Relaxed structures from a DFT study of these cases:
- tetrakis(dimethylamido)hafnium adsorbed on a full inhibitor layer of 2,2,6,6-tetramethyl-3,5-heptanedione (enol) (bound by Hthd → C11H19O2* + ½ H2; 1.3 per nm²) on bare Cu(111)
- the reaction [C11H19O2]* + Hf(NMe2)4 → NMe2* + [C11H19O2]Hf(NMe2)3* (Hf(NMe2)4 = tetrakis(dimethylamido)hafnium) at a full inhibitor layer of 2,2,6,6-tetramethyl-3,5-heptanedione (enol) (bound by Hthd → C11H19O2* + ½ H2; 1.3 per nm²) on bare Cu(111)
- the reaction Hf(NMe2)4 → C8H23HfN4* + H* (by C-H scission; Hf(NMe2)4 = tetrakis(dimethylamido)hafnium) at a full inhibitor layer of 2,2,6,6-tetramethyl-3,5-heptanedione (enol) (bound by Hthd → C11H19O2* + ½ H2; 1.3 per nm²) on bare Cu(111)
- the reaction Hf(NMe2)4 → Hf(NMe2)3* + NMe2* (Hf(NMe2)4 = tetrakis(dimethylamido)hafnium) at a full inhibitor layer of 2,2,6,6-tetramethyl-3,5-heptanedione (enol) (bound by Hthd → C11H19O2* + ½ H2; 1.3 per nm²) on bare Cu(111)
- tetrakis(dimethylamido)hafnium adsorbed on a full inhibitor layer of 2,2,6,6-tetramethyl-3,5-heptanedione (enol) (bound by Hthd → C11H19O2* + ½ H2; 1.3 per nm²), less one molecule per cell, on bare Cu(111)
- the reaction Hf(NMe2)4 → C8H23HfN4* + H* (by C-H scission; Hf(NMe2)4 = tetrakis(dimethylamido)hafnium) at a full inhibitor layer of 2,2,6,6-tetramethyl-3,5-heptanedione (enol) (bound by Hthd → C11H19O2* + ½ H2; 1.3 per nm²), less one molecule per cell, on bare Cu(111)

They can include metastable forms and reference structures, such as a clean host or a free molecule. Learned potentials proposed many of the starting structures, and made any amorphous part.

A slab (C30Cu108H62HfN4O4), relaxed in r2SCAN+rVV10 with the first 54 atoms held:
209
Lattice="13.0813 0 0 -6.5407 11.3288 0 0 0 27.5" pbc="T T F"
Cu 2.907 0 6
Cu 7.267 0 6
Cu 11.628 0 6
Cu 0.727 1.259 6
Cu 5.087 1.259 6
Cu 9.448 1.259 6
Cu -1.454 2.518 6
Cu 2.907 2.518 6
Cu 7.267 2.518 6
Cu 0.727 3.776 6
Cu 5.087 3.776 6
Cu 9.448 3.776 6
Cu -1.454 5.035 6
Cu 2.907 5.035 6
Cu 7.267 5.035 6
Cu -3.634 6.294 6
Cu 0.727 6.294 6
Cu 5.087 6.294 6
Cu -1.454 7.553 6
Cu 2.907 7.553 6
Cu 7.267 7.553 6
Cu -3.634 8.811 6
Cu 0.727 8.811 6
Cu 5.087 8.811 6
Cu -5.814 10.07 6
Cu -1.453 10.07 6
Cu 2.907 10.07 6
Cu 1.454 0 8.055
Cu 5.814 0 8.055
Cu 10.174 0 8.055
Cu -0.727 1.259 8.055
Cu 3.634 1.259 8.055
Cu 7.994 1.259 8.055
Cu 1.454 2.518 8.055
Cu 5.814 2.518 8.055
Cu 10.174 2.518 8.055
Cu -0.727 3.776 8.055
Cu 3.634 3.776 8.055
Cu 7.994 3.776 8.055
Cu -2.907 5.035 8.055
Cu 1.454 5.035 8.055
Cu 5.814 5.035 8.055
Cu -0.727 6.294 8.055
Cu 3.634 6.294 8.055
Cu 7.994 6.294 8.055
Cu -2.907 7.553 8.055
Cu 1.454 7.553 8.055
Cu 5.814 7.553 8.055
Cu -5.087 8.811 8.055
Cu -0.727 8.811 8.055
Cu 3.634 8.811 8.055
Cu -2.907 10.07 8.055
Cu 1.454 10.07 8.055
Cu 5.814 10.07 8.055
Cu 2.171 1.236 10.112
Cu 10.891 1.248 10.076
Cu 6.549 1.259 10.108
Cu -0.003 2.494 10.093
Cu 4.355 2.496 10.082
Cu 8.72 2.522 10.15
Cu 2.172 3.762 10.077
Cu 6.539 3.752 10.099
Cu 10.878 3.772 10.149
Cu -0.031 5.017 10.107
Cu 4.356 5.017 10.076
Cu 8.725 5.004 10.118
Cu -2.18 6.272 10.106
Cu 2.176 6.278 10.081
Cu 6.539 6.299 10.102
Cu -0.003 7.541 10.085
Cu 4.356 7.539 10.083
Cu 8.7 7.542 10.101
Cu -2.184 8.797 10.079
Cu 2.172 8.799 10.09
Cu 6.543 8.811 10.138
Cu -4.383 10.062 10.131
Cu -0.01 10.059 10.081
Cu 4.353 10.06 10.082
Cu -2.201 11.307 10.107
Cu 2.169 11.317 10.085
Cu 6.545 11.299 10.138
Cu 5.08 1.232 12.116
Cu 9.458 1.19 12.11
Cu 2.914 2.524 12.099
Cu 11.637 2.455 12.103
Cu 0.735 3.76 12.106
Cu 5.058 3.762 12.11
Cu 2.895 5.012 12.109
Cu 7.223 5.033 12.088
Cu 0.729 6.28 12.104
Cu 5.048 6.261 12.107
Cu 9.435 6.302 12.095
Cu -1.438 7.549 12.122
Cu 2.892 7.528 12.116
Cu -3.58 8.776 12.094
Cu 0.716 8.791 12.115
Cu 5.011 8.795 12.101
Cu -1.439 10.046 12.14
Cu 2.88 10.043 12.135
Cu 0.719 11.288 12.114
Cu 5.044 11.301 12.125
Cu 0.699 1.279 12.156
Cu 7.215 2.461 12.198
Cu -1.407 5.034 12.213
Cu 7.246 7.49 12.189
Cu 7.235 10.054 12.243
Cu -3.584 11.307 12.179
Cu 9.455 3.742 12.259
O 1.626 0.005 13.864
O 8.192 3.178 13.898
O -2.504 4.632 13.938
O 7.124 8.695 13.88
H 2.962 7.186 14.337
H 3.322 1.996 14.455
H 5.699 2.903 14.526
H 7.079 0.807 14.598
H 0.088 4.4 14.553
H 7.786 6.165 14.597
H 5.396 6.868 14.597
H 1.797 9.471 14.611
H 1.649 2.489 14.709
H 1.407 6.412 14.655
H -1.148 6.647 14.699
H 0.306 8.549 14.852
C 7.287 8.809 15.143
C -4.852 11.127 15.124
C 2.553 2.153 15.218
C 8.38 3.13 15.161
C 10.533 4.389 15.19
C 2.293 6.837 15.154
C 1.191 8.947 15.374
C 5.935 3.112 15.573
C -0.154 4.192 15.601
C 7.866 6.463 15.648
C 5.472 7.194 15.639
H 4.317 0.107 15.704
C 7.275 0.987 15.66
H -0.305 3.115 15.7
H 5.943 4.196 15.702
H 2.818 6.028 15.671
C -5.286 9.956 15.749
C 9.516 3.641 15.791
C -1.245 6.448 15.77
H 8.902 6.748 15.84
H 4.777 8.025 15.786
H 8.241 0.54 15.908
H 2.895 2.958 15.873
H 3.804 10.335 15.862
C 2.306 0.88 16.018
C 7.27 2.484 15.986
C -1.409 4.95 16.043
C 6.904 7.601 15.993
N 1.946 7.909 16.04
H -2.099 7.019 16.143
H 0.838 9.696 16.091
H 6.501 0.481 16.24
H 5.135 2.7 16.186
H 0.706 4.479 16.211
H 7.638 5.594 16.267
H 5.154 6.368 16.282
H -0.348 6.818 16.274
C 3.643 0.324 16.537
H 5.299 10.664 16.746
H -5.194 9.936 16.821
C 4.202 10.693 16.815
H 10.454 0.424 16.923
H 0.37 1.424 16.877
H 9.561 3.536 16.859
H -3.043 10.735 17.11
H 4.123 1.059 17.19
C 1.383 1.189 17.209
C 7.445 2.654 17.497
C -1.607 4.742 17.545
C 6.983 7.862 17.498
H 1.772 2.054 17.753
H -1.631 3.683 17.814
H 7.479 3.707 17.79
H 7.998 8.112 17.818
H 6.301 8.658 17.807
H 1.321 0.355 17.91
H 8.348 2.162 17.865
H -2.523 5.218 17.905
N 3.709 9.892 17.914
H 6.594 2.193 18.004
H 1.543 5.679 17.97
H 6.69 6.951 18.023
Hf 2.452 8.303 17.967
H 2.976 4.656 18.078
H -0.769 5.197 18.077
H -0.648 10.423 18.383
H 1.036 10.965 18.493
C 2.409 5.443 18.603
N 3.214 6.625 18.834
N 0.757 8.932 18.936
C 0.294 10.302 18.946
H -1.163 8.039 19.046
H 5.028 5.596 19.17
C 4.166 10.375 19.2
H 5.263 10.342 19.292
H 10.393 0.086 19.382
H 2.023 5.006 19.537
C 4.372 6.344 19.644
H 0.18 7.02 19.589
C -0.194 8.048 19.571
H 4.962 7.25 19.8
H 3.751 9.767 20.016
H 0.104 10.662 19.97
H 4.093 5.945 20.631
H -0.392 8.34 20.614

A slab (C30Cu108H62HfN4O4), relaxed in r2SCAN+rVV10 with the first 54 atoms held:
209
Lattice="13.0813 0 0 -6.5407 11.3288 0 0 0 27.5" pbc="T T F"
Cu 2.907 0 6
Cu 7.267 0 6
Cu 11.628 0 6
Cu 0.727 1.259 6
Cu 5.087 1.259 6
Cu 9.448 1.259 6
Cu -1.454 2.518 6
Cu 2.907 2.518 6
Cu 7.267 2.518 6
Cu 0.727 3.776 6
Cu 5.087 3.776 6
Cu 9.448 3.776 6
Cu -1.454 5.035 6
Cu 2.907 5.035 6
Cu 7.267 5.035 6
Cu -3.634 6.294 6
Cu 0.727 6.294 6
Cu 5.087 6.294 6
Cu -1.454 7.553 6
Cu 2.907 7.553 6
Cu 7.267 7.553 6
Cu -3.634 8.811 6
Cu 0.727 8.811 6
Cu 5.087 8.811 6
Cu -5.814 10.07 6
Cu -1.453 10.07 6
Cu 2.907 10.07 6
Cu 1.454 0 8.055
Cu 5.814 0 8.055
Cu 10.174 0 8.055
Cu -0.727 1.259 8.055
Cu 3.634 1.259 8.055
Cu 7.994 1.259 8.055
Cu 1.454 2.518 8.055
Cu 5.814 2.518 8.055
Cu 10.174 2.518 8.055
Cu -0.727 3.776 8.055
Cu 3.634 3.776 8.055
Cu 7.994 3.776 8.055
Cu -2.907 5.035 8.055
Cu 1.454 5.035 8.055
Cu 5.814 5.035 8.055
Cu -0.727 6.294 8.055
Cu 3.634 6.294 8.055
Cu 7.994 6.294 8.055
Cu -2.907 7.553 8.055
Cu 1.454 7.553 8.055
Cu 5.814 7.553 8.055
Cu -5.087 8.811 8.055
Cu -0.727 8.811 8.055
Cu 3.634 8.811 8.055
Cu -2.907 10.07 8.055
Cu 1.454 10.07 8.055
Cu 5.814 10.07 8.055
Cu 2.171 1.237 10.115
Cu 10.892 1.249 10.078
Cu 6.547 1.259 10.11
Cu -0.002 2.493 10.096
Cu 4.354 2.497 10.084
Cu 2.172 3.762 10.078
Cu 6.538 3.752 10.101
Cu 10.876 3.771 10.148
Cu -0.031 5.017 10.108
Cu 4.356 5.017 10.077
Cu 8.724 5.004 10.119
Cu -2.181 6.272 10.106
Cu 2.176 6.277 10.079
Cu 6.54 6.3 10.103
Cu -0.003 7.54 10.084
Cu 4.358 7.541 10.082
Cu 8.7 7.541 10.103
Cu -2.185 8.798 10.079
Cu 2.171 8.801 10.087
Cu 6.544 8.813 10.142
Cu -4.384 10.064 10.134
Cu -0.011 10.059 10.082
Cu 4.354 10.06 10.084
Cu -2.201 11.309 10.108
Cu 2.168 11.318 10.086
Cu 6.545 11.3 10.141
Cu 8.719 2.522 10.152
Cu 5.077 1.232 12.121
Cu 9.458 1.188 12.11
Cu 2.914 2.523 12.103
Cu 11.637 2.456 12.106
Cu 0.735 3.759 12.113
Cu 5.058 3.761 12.115
Cu 2.895 5.012 12.109
Cu 7.22 5.033 12.09
Cu 0.732 6.279 12.105
Cu 5.048 6.262 12.108
Cu 9.43 6.303 12.099
Cu 2.892 7.527 12.107
Cu -1.439 7.551 12.117
Cu -3.582 8.778 12.095
Cu 0.715 8.789 12.115
Cu 5.011 8.794 12.105
Cu -1.44 10.048 12.144
Cu 2.881 10.041 12.134
Cu 0.717 11.286 12.116
Cu 5.044 11.301 12.126
Cu 0.7 1.28 12.163
Cu 7.212 2.461 12.2
Cu -1.404 5.029 12.204
Cu 7.247 7.492 12.196
Cu -3.585 11.309 12.184
Cu 9.45 3.738 12.259
Cu 7.237 10.054 12.252
O 1.598 0.007 13.874
O 8.209 3.126 13.906
O -2.566 4.694 13.909
O 7.082 8.697 13.89
H 3.065 6.848 14.443
H 3.21 2.034 14.458
H -0.999 6.601 14.459
H 7.092 0.772 14.605
H 5.718 2.872 14.567
H 7.835 6.219 14.639
H 5.412 6.821 14.57
H 2.321 9.239 14.6
H 0.022 4.285 14.732
H 1.41 6.286 14.652
H 1.551 2.531 14.797
H 0.64 8.7 14.781
C -4.927 11.144 15.139
C 8.393 3.116 15.169
C 10.469 4.499 15.17
C 2.306 6.603 15.208
C 7.208 8.826 15.157
C 2.474 2.175 15.258
C 1.576 8.887 15.337
C -1.25 6.58 15.524
C 5.958 3.057 15.618
C 5.443 7.146 15.615
H 4.261 0.133 15.66
C 7.327 0.945 15.661
C 7.858 6.509 15.696
H -2.119 7.227 15.67
H 4.706 7.942 15.749
C 9.497 3.706 15.789
H 5.954 4.138 15.776
C -0.271 4.283 15.787
H 2.677 5.747 15.779
C -5.405 9.989 15.764
H 8.313 0.522 15.862
H 2.851 2.958 15.92
H 8.875 6.827 15.94
C 2.249 0.884 16.036
C 7.306 2.439 16.005
C -1.515 5.154 16.011
C 6.845 7.611 16.007
H 1.386 9.725 16.022
H -0.468 3.251 16.083
H -0.411 7 16.083
N 2.04 7.725 16.061
H 5.167 2.618 16.226
H 5.141 6.304 16.244
H 6.588 0.413 16.266
H 7.632 5.626 16.296
H 4.065 10.155 16.284
H 0.569 4.659 16.375
C 3.598 0.315 16.51
H -5.347 9.98 16.839
H 9.545 3.638 16.861
H 0.332 1.391 16.955
H -3.078 10.704 17.049
H 10.237 0.305 17.189
H 4.084 1.025 17.185
H -0.576 9.296 17.157
C 1.359 1.174 17.256
C 4.101 10.611 17.277
C 7.506 2.592 17.514
C -1.827 5.204 17.509
C 6.872 7.879 17.513
H 5.162 10.715 17.552
H -2.78 5.702 17.706
H 1.749 2.046 17.788
H 7.517 3.64 17.822
H 6.156 8.651 17.804
H 8.431 2.119 17.854
H 7.868 8.164 17.862
H 1.336 0.342 17.96
H 6.678 2.1 18.031
H -1.855 4.21 17.961
H -1.043 5.776 18.013
H 6.594 6.96 18.033
Hf 2.216 8.157 18.023
H -1.671 8.422 18.229
C -0.782 9.074 18.208
N 3.371 9.825 18.246
H 1.427 5.513 18.344
H 2.935 4.589 18.44
H -1.064 10.02 18.699
C 2.344 5.378 18.933
N 0.355 8.453 18.851
N 3.078 6.624 19.033
H 9.478 0.127 19.534
H 4.952 5.745 19.456
C 3.382 10.448 19.554
H 2.038 4.998 19.92
C 4.258 6.503 19.853
H 4.79 7.454 19.895
H 4.405 10.548 19.949
C 0.053 8.129 20.23
H -0.805 7.442 20.307
H 2.809 9.855 20.277
H 0.908 7.645 20.712
H -0.202 9.026 20.818
H 4.009 6.2 20.882

A slab (C30Cu108H62HfN4O4), relaxed in r2SCAN+rVV10 with the first 54 atoms held:
209
Lattice="13.0813 0 0 -6.5407 11.3288 0 0 0 27.5" pbc="T T F"
Cu 2.907 0 6
Cu 7.267 0 6
Cu 11.628 0 6
Cu 0.727 1.259 6
Cu 5.087 1.259 6
Cu 9.448 1.259 6
Cu -1.454 2.518 6
Cu 2.907 2.518 6
Cu 7.267 2.518 6
Cu 0.727 3.776 6
Cu 5.087 3.776 6
Cu 9.448 3.776 6
Cu -1.454 5.035 6
Cu 2.907 5.035 6
Cu 7.267 5.035 6
Cu -3.634 6.294 6
Cu 0.727 6.294 6
Cu 5.087 6.294 6
Cu -1.454 7.553 6
Cu 2.907 7.553 6
Cu 7.267 7.553 6
Cu -3.634 8.811 6
Cu 0.727 8.811 6
Cu 5.087 8.811 6
Cu -5.814 10.07 6
Cu -1.453 10.07 6
Cu 2.907 10.07 6
Cu 1.454 0 8.055
Cu 5.814 0 8.055
Cu 10.174 0 8.055
Cu -0.727 1.259 8.055
Cu 3.634 1.259 8.055
Cu 7.994 1.259 8.055
Cu 1.454 2.518 8.055
Cu 5.814 2.518 8.055
Cu 10.174 2.518 8.055
Cu -0.727 3.776 8.055
Cu 3.634 3.776 8.055
Cu 7.994 3.776 8.055
Cu -2.907 5.035 8.055
Cu 1.454 5.035 8.055
Cu 5.814 5.035 8.055
Cu -0.727 6.294 8.055
Cu 3.634 6.294 8.055
Cu 7.994 6.294 8.055
Cu -2.907 7.553 8.055
Cu 1.454 7.553 8.055
Cu 5.814 7.553 8.055
Cu -5.087 8.811 8.055
Cu -0.727 8.811 8.055
Cu 3.634 8.811 8.055
Cu -2.907 10.07 8.055
Cu 1.454 10.07 8.055
Cu 5.814 10.07 8.055
Cu 2.157 1.248 10.095
Cu 10.885 1.243 10.073
Cu 6.542 1.259 10.099
Cu -0.007 2.488 10.105
Cu 4.363 2.513 10.096
Cu 8.7 2.517 10.126
Cu 2.172 3.764 10.077
Cu 6.537 3.767 10.132
Cu 10.874 3.765 10.091
Cu -0.006 5.017 10.062
Cu 4.358 5.004 10.099
Cu 8.717 5.018 10.115
Cu -2.176 6.304 10.122
Cu 2.189 6.292 10.081
Cu 6.542 6.281 10.116
Cu 8.706 7.529 10.104
Cu 0.003 7.551 10.123
Cu 4.351 7.555 10.104
Cu -2.18 8.792 10.087
Cu 2.141 8.795 10.092
Cu 6.531 8.813 10.131
Cu 0.01 10.039 10.113
Cu 4.341 10.041 10.11
Cu -4.393 10.056 10.113
Cu -2.185 11.307 10.062
Cu 2.173 11.306 10.092
Cu 6.536 11.307 10.129
Cu 11.546 0.001 12.085
Cu 5.058 1.221 12.088
Cu 9.433 1.224 12.127
Cu 2.895 2.505 12.1
Cu 11.608 2.492 12.097
Cu 0.726 3.757 12.109
Cu -1.426 5.004 12.07
Cu 2.893 5.015 12.128
Cu 0.746 6.215 12.067
Cu -3.599 6.316 12.145
Cu 5.045 6.264 12.085
Cu 2.868 7.531 12.149
Cu 7.284 7.523 12.146
Cu -3.632 8.793 12.09
Cu -1.466 10.078 12.092
Cu -3.611 11.319 12.079
Cu 0.701 11.319 12.11
Cu 0.708 1.276 12.177
Cu 7.272 2.463 12.183
Cu 9.467 3.729 12.171
Cu 5.04 3.76 12.183
Cu 7.257 5.047 12.156
Cu -1.419 7.563 12.217
Cu 5.038 8.801 12.162
Cu 2.845 10.044 12.157
Cu -5.806 10.06 12.236
Cu 0.659 8.778 12.4
H 2.246 8.804 13.135
O 6.243 8.726 13.845
O 0.631 0.05 13.942
O 6.407 3.338 13.891
O 8.852 4.747 13.883
H -1.123 7.134 14.149
C -0.38 7.962 14.202
H -2.016 10.265 14.175
H -1.672 4.95 14.262
H 5.855 6.196 14.351
H 0.577 7.489 14.454
H 0.158 2.606 14.556
H 3.958 2.988 14.554
H 3.835 7.545 14.602
H 1.856 2.19 14.697
H -2.821 8.798 14.743
H 1.577 11.04 14.766
H 5.366 0.95 14.876
H -3.294 6.806 14.976
C -2.041 9.523 15.009
C 6.654 3.266 15.141
H -1.744 3.387 15.07
C 8.878 4.367 15.111
C 6.126 8.888 15.115
C -1.756 4.464 15.242
N -0.754 8.913 15.187
H 3.283 10.825 15.176
C -6.172 11.256 15.177
C 0.946 2.359 15.272
H 7.302 6.52 15.305
C 6.217 6.433 15.358
H 4.185 4.428 15.545
C 4.193 3.336 15.564
C 2.306 11.142 15.577
C 7.889 3.598 15.71
C 4.059 7.64 15.67
H 8.924 0.885 15.819
H -0.877 4.739 15.826
C 6.453 10.069 15.768
C 5.523 1.248 15.917
H 1.1 3.225 15.919
C 5.574 7.704 15.902
H -2.348 10.057 15.911
C 5.528 2.777 16.049
C 10.044 4.891 15.952
H 5.973 5.597 16.009
C -3.118 6.419 15.982
C 0.58 1.135 16.097
H 1.096 6.055 16.07
H 3.545 8.524 16.054
H 11.513 1.486 16.249
H 3.401 2.999 16.232
H 3.654 6.76 16.175
H 6.467 0.82 16.265
H -2.175 6.834 16.35
H 2.64 0.569 16.499
H 4.722 0.829 16.529
H 9.155 6.766 16.632
N 1.915 10.356 16.728
H 7.997 3.411 16.763
H 6.316 10.092 16.837
C -0.696 1.412 16.903
Hf 0.35 9.072 16.918
C 1.732 0.803 17.059
C 1.189 6.011 17.159
H -0.589 2.359 17.439
H 10.125 3.274 17.421
C 10.07 4.364 17.387
H 2.21 5.662 17.387
C 5.854 7.786 17.405
C 5.712 3.148 17.523
H 0.503 5.226 17.521
H 3.874 10.253 17.521
H 12.186 0.631 17.638
H 6.924 7.881 17.61
H 1.937 1.664 17.702
H 5.826 4.225 17.663
H -5.047 11.279 17.696
N 0.906 7.286 17.776
C 2.848 10.514 17.822
H -2.126 4.76 17.893
H 5.498 6.87 17.881
H 5.334 8.619 17.882
H 6.571 2.65 17.975
H 9.194 4.689 17.954
H 4.826 2.829 18.079
H -2.104 8.298 18.117
H 9.416 0.227 18.181
N -0.799 9.936 18.343
H -2.904 9.812 18.556
C -1.996 9.209 18.715
H 2.577 9.876 18.671
H 6.837 0.316 18.839
H 5.087 0.488 19.046
C -0.609 11.118 19.145
C 1.099 7.201 19.212
H 2.143 6.963 19.468
H 0.469 6.415 19.657
H 0.839 8.145 19.698
H -1.98 8.906 19.773
H -0.518 10.873 20.216

A slab (C30Cu108H62HfN4O4), relaxed in r2SCAN+rVV10 with the first 54 atoms held:
209
Lattice="13.0813 0 0 -6.5407 11.3288 0 0 0 27.5" pbc="T T F"
Cu 2.907 0 6
Cu 7.267 0 6
Cu 11.628 0 6
Cu 0.727 1.259 6
Cu 5.087 1.259 6
Cu 9.448 1.259 6
Cu -1.454 2.518 6
Cu 2.907 2.518 6
Cu 7.267 2.518 6
Cu 0.727 3.776 6
Cu 5.087 3.776 6
Cu 9.448 3.776 6
Cu -1.454 5.035 6
Cu 2.907 5.035 6
Cu 7.267 5.035 6
Cu -3.634 6.294 6
Cu 0.727 6.294 6
Cu 5.087 6.294 6
Cu -1.454 7.553 6
Cu 2.907 7.553 6
Cu 7.267 7.553 6
Cu -3.634 8.811 6
Cu 0.727 8.811 6
Cu 5.087 8.811 6
Cu -5.814 10.07 6
Cu -1.453 10.07 6
Cu 2.907 10.07 6
Cu 1.454 0 8.055
Cu 5.814 0 8.055
Cu 10.174 0 8.055
Cu -0.727 1.259 8.055
Cu 3.634 1.259 8.055
Cu 7.994 1.259 8.055
Cu 1.454 2.518 8.055
Cu 5.814 2.518 8.055
Cu 10.174 2.518 8.055
Cu -0.727 3.776 8.055
Cu 3.634 3.776 8.055
Cu 7.994 3.776 8.055
Cu -2.907 5.035 8.055
Cu 1.454 5.035 8.055
Cu 5.814 5.035 8.055
Cu -0.727 6.294 8.055
Cu 3.634 6.294 8.055
Cu 7.994 6.294 8.055
Cu -2.907 7.553 8.055
Cu 1.454 7.553 8.055
Cu 5.814 7.553 8.055
Cu -5.087 8.811 8.055
Cu -0.727 8.811 8.055
Cu 3.634 8.811 8.055
Cu -2.907 10.07 8.055
Cu 1.454 10.07 8.055
Cu 5.814 10.07 8.055
Cu 2.155 1.241 10.102
Cu 6.539 1.23 10.099
Cu 10.906 1.221 10.131
Cu -0.007 2.494 10.108
Cu 4.366 2.521 10.1
Cu 8.712 2.506 10.075
Cu 2.171 3.756 10.079
Cu 6.539 3.782 10.144
Cu 10.893 3.76 10.08
Cu -0.01 5.028 10.074
Cu 4.357 5.01 10.096
Cu 8.701 5.03 10.148
Cu -2.194 6.298 10.136
Cu 2.174 6.275 10.065
Cu 6.548 6.259 10.118
Cu 8.724 7.526 10.101
Cu 0.005 7.561 10.125
Cu 4.358 7.557 10.088
Cu -2.178 8.792 10.093
Cu 2.152 8.794 10.108
Cu 6.521 8.8 10.091
Cu 0 10.043 10.103
Cu -4.365 10.054 10.073
Cu -2.189 11.316 10.072
Cu 2.175 11.317 10.068
Cu 6.518 11.316 10.13
Cu 4.344 10.07 10.154
Cu 5.078 1.23 12.094
Cu 9.427 1.251 12.108
Cu 2.894 2.488 12.112
Cu 7.284 2.455 12.098
Cu 11.605 2.535 12.123
Cu 9.461 3.72 12.1
Cu 0.73 3.774 12.104
Cu -1.441 5.005 12.095
Cu 2.885 5.003 12.108
Cu 0.74 6.249 12.092
Cu 5.058 6.281 12.079
Cu 2.89 7.489 12.075
Cu 7.257 7.553 12.091
Cu -3.637 8.802 12.11
Cu -5.765 10.028 12.089
Cu 2.821 10.044 12.122
Cu -1.495 10.082 12.084
Cu -3.642 11.314 12.117
Cu 0.758 1.245 12.181
Cu 5.036 3.726 12.191
Cu -3.591 6.299 12.215
Cu -1.428 7.562 12.18
Cu 5.08 8.744 12.157
Cu 0.71 11.31 12.156
Cu 7.278 5.005 12.271
Cu 5.06 11.309 12.255
Cu 0.675 8.75 12.44
H 1.478 10.136 13.14
O -0.529 1.035 13.92
O 6.022 4.315 13.914
O 4.774 9.847 13.855
O 8.458 5.681 13.977
H -1.058 10.614 14.101
H -1.128 7.404 14.189
H 3.36 7.732 14.341
C -0.176 7.971 14.251
H 4.834 1.948 14.432
H -2.047 5.385 14.461
H 0.605 7.25 14.51
H 5.766 7.27 14.55
H 1.31 2.911 14.551
H 3.563 4.125 14.619
H -0.352 3.443 14.761
H -2.289 9.522 14.79
H -3.347 7.622 14.862
C -1.307 9.973 14.984
H 8.113 0.041 15.112
C 5.034 9.848 15.108
C -0.435 0.77 15.162
C 6.246 4.158 15.16
C 8.433 5.351 15.208
N -0.269 9.004 15.216
C 0.527 3.08 15.295
C 3.287 8.1 15.371
H 2.55 8.913 15.361
C 5.081 2.01 15.499
H 10.7 4.02 15.524
C -2.236 5.103 15.502
C 5.722 7.54 15.612
H 6.032 1.497 15.658
C 3.823 4.167 15.681
H 2.19 0.934 15.779
C 7.411 4.599 15.792
H -1.417 10.654 15.835
C 5.654 10.913 15.754
H 9.627 0.446 15.932
C -3.325 7.334 15.915
H 6.708 7.904 15.909
C 4.642 8.595 15.885
C 8.532 0.444 16.039
C 5.151 3.465 15.968
H 0.868 3.867 15.971
H 3.858 5.217 15.977
H 2.924 7.283 15.995
H 4.303 1.482 16.053
H 8.215 1.497 16.119
C 0.223 1.808 16.078
H -1.351 5.346 16.093
C 9.614 5.817 16.063
H 3.029 3.68 16.244
H 5.511 6.635 16.184
H -2.379 7.669 16.352
H -4.137 7.857 16.427
C 1.53 1.201 16.609
H 0.675 6.316 16.602
H 7.492 4.408 16.846
H 5.791 10.827 16.819
H 11.384 2.442 16.91
Hf 0.474 9.275 17.129
H 1.345 0.303 17.202
H 2.047 1.926 17.244
N 1.563 10.997 17.191
C -0.708 2.137 17.256
C 4.555 8.82 17.397
C 5.396 3.482 17.478
C 9.49 5.472 17.547
H 2.023 5.779 17.611
C 1.059 6.313 17.629
H 3.846 9.613 17.643
H 9.457 4.392 17.715
H 6.298 2.93 17.754
H -0.283 2.961 17.836
H 5.528 9.058 17.831
H 12.246 1.287 17.928
H 5.479 4.501 17.866
H 4.203 7.9 17.867
H 5.523 0.488 17.979
H 4.553 3 17.979
H 8.604 5.925 17.998
H -2.716 5.861 18.072
N 1.197 7.659 18.136
H -2.65 11.127 18.064
H 0.366 5.709 18.238
C 8.556 0.272 18.425
N -1.054 9.762 18.395
H 9.655 0.324 18.483
H 8.183 1.304 18.524
C -1.637 11.082 18.497
H -2.84 8.708 18.843
H -1.336 7.815 19.129
C -1.798 8.803 19.186
H 1.657 11.038 19.292
H 4.817 0.071 19.548
H 2.721 7.194 19.531
C 1.733 7.676 19.477
H 1.846 8.701 19.838
H 1.076 7.145 20.184
H -1.833 9.1 20.246
